Relaxed structures: KAlS2

Films of KAlS2 with (001) faces were cut to different thicknesses. Each has the bulk's composition, and bare surfaces. Indices refer to the conventional cell of the ordered crystal (C2/c). The in-plane lattice was held at the bulk's, and all atoms relaxed.

The (001) surface of KAlS2 (C2/c), 5.1 Å film, relaxed in HSE06 (VASP):
8
Lattice="6.756 -0.0172 0 -2.0499 6.4376 0 0 0 16.7069" pbc="T T F"
K 2.167 5.264 6.973
S 1.542 0.814 7.304
S 4.825 3.247 7.294
Al -0.194 2.043 8.309
Al 3.183 2.035 8.398
S 4.92 0.814 9.413
S 1.448 3.265 9.403
K -1.227 5.252 9.733

The (001) surface of KAlS2 (C2/c), 5.1 Å film, relaxed in PBEsol (GPAW):
8
Lattice="6.5714 0.0044 0 -1.9738 6.268 0 0 0 16.7069" pbc="T T F"
K 2.13 5.14 6.961
S 1.503 0.754 7.274
S 4.701 3.212 7.253
Al -0.182 1.992 8.305
Al 3.102 1.993 8.401
S 1.417 3.23 9.433
S 4.791 0.777 9.454
K -1.183 5.112 9.746

The (001) surface of KAlS2 (C2/c), 5.1 Å film, relaxed in r2SCAN (VASP):
8
Lattice="6.6744 -0.0719 0 -2.0775 6.3432 0 0 0 16.7069" pbc="T T F"
K 2.097 5.153 6.929
S 1.494 0.772 7.279
S 4.762 3.162 7.265
Al -0.208 2.01 8.309
Al 3.128 1.973 8.398
S 4.833 0.75 9.442
S 1.426 3.211 9.428
K -1.255 5.174 9.778

The (001) surface of KAlS2 (C2/c), 7.6 Å film, relaxed in HSE06 (VASP):
12
Lattice="6.756 -0.0172 0 -2.0499 6.4376 0 0 0 19.2344" pbc="T T F"
S 3.907 3.558 6.431
K 5.101 0.231 6.807
Al 2.259 2.741 7.422
S 1.758 0.621 7.642
S 1.216 3.671 9.144
Al 1.044 1.469 9.617
K 4.719 3.711 9.617
S 5.753 0.626 10.09
S 2.068 1.045 11.592
Al -1.853 6.365 11.812
K 1.397 4.411 12.428
S 4.62 4.531 12.803

The (001) surface of KAlS2 (C2/c), 7.6 Å film, relaxed in PBEsol (GPAW):
12
Lattice="6.5714 0.0044 0 -1.9738 6.268 0 0 0 19.2344" pbc="T T F"
S 3.889 3.484 6.425
K 4.987 0.268 6.827
Al 2.201 2.691 7.399
S 1.702 0.555 7.636
S 1.181 3.652 9.135
Al 1.015 1.439 9.617
K 4.566 3.658 9.617
S 5.526 0.62 10.099
S 2.065 1.05 11.598
Al -1.795 6.199 11.835
K 1.354 4.272 12.408
S 4.527 4.356 12.809

The (001) surface of KAlS2 (C2/c), 7.6 Å film, relaxed in r2SCAN (VASP):
12
Lattice="6.6744 -0.0719 0 -2.0775 6.3432 0 0 0 19.2344" pbc="T T F"
S 3.879 3.442 6.417
K 5.013 0.176 6.835
Al 2.207 2.661 7.4
S 1.695 0.546 7.657
S 1.171 3.641 9.102
Al 1.004 1.447 9.617
K 4.619 3.618 9.617
S 5.637 0.556 10.132
S 2.071 1.06 11.577
Al -1.869 6.278 11.835
K 1.345 4.35 12.4
S 4.564 4.377 12.817

The (001) surface of KAlS2 (C2/c), 10.1 Å film, relaxed in HSE06 (VASP):
16
Lattice="6.756 -0.0172 0 -2.0499 6.4376 0 0 0 21.7618" pbc="T T F"
S 4.109 3.468 6.371
K 5.255 0.241 6.815
Al 2.55 2.668 7.517
S 1.891 0.58 7.701
S 1.693 3.643 9.291
K 5.196 4.208 9.292
Al 1.261 1.456 9.71
S 5.857 1.028 10.142
S 2.172 0.692 11.62
Al 0.012 0.28 12.052
K 0.783 3.949 12.47
S 4.286 4.514 12.471
S 6.138 1.139 14.061
Al 3.429 5.488 14.245
K 2.774 1.478 14.947
S 1.87 4.689 15.391

The (001) surface of KAlS2 (C2/c), 10.1 Å film, relaxed in PBEsol (GPAW):
16
Lattice="6.5714 0.0044 0 -1.9738 6.268 0 0 0 21.7618" pbc="T T F"
S 4.129 3.442 6.377
K 5.201 0.297 6.823
Al 2.55 2.65 7.526
S 1.897 0.544 7.706
S 1.727 3.636 9.327
K 5.103 4.176 9.312
Al 1.275 1.439 9.721
S 5.659 1.059 10.118
S 2.156 0.642 11.643
Al -0.032 0.258 12.04
K 0.738 3.792 12.45
S 4.114 4.333 12.435
S 5.918 1.156 14.055
Al 3.291 5.318 14.236
K 2.614 1.404 14.939
S 1.713 4.527 15.385

The (001) surface of KAlS2 (C2/c), 10.1 Å film, relaxed in r2SCAN (VASP):
16
Lattice="6.6744 -0.0719 0 -2.0775 6.3432 0 0 0 21.7618" pbc="T T F"
S 4.143 3.368 6.375
K 5.226 0.176 6.845
Al 2.573 2.604 7.527
S 1.882 0.526 7.72
S 1.744 3.612 9.3
K 5.176 4.143 9.31
Al 1.265 1.435 9.718
S 5.765 1.011 10.147
S 2.153 0.613 11.615
Al -0.022 0.261 12.044
K 0.664 3.824 12.452
S 4.097 4.356 12.462
S 6.035 1.099 14.041
Al 3.267 5.364 14.235
K 2.691 1.449 14.917
S 1.697 4.599 15.387
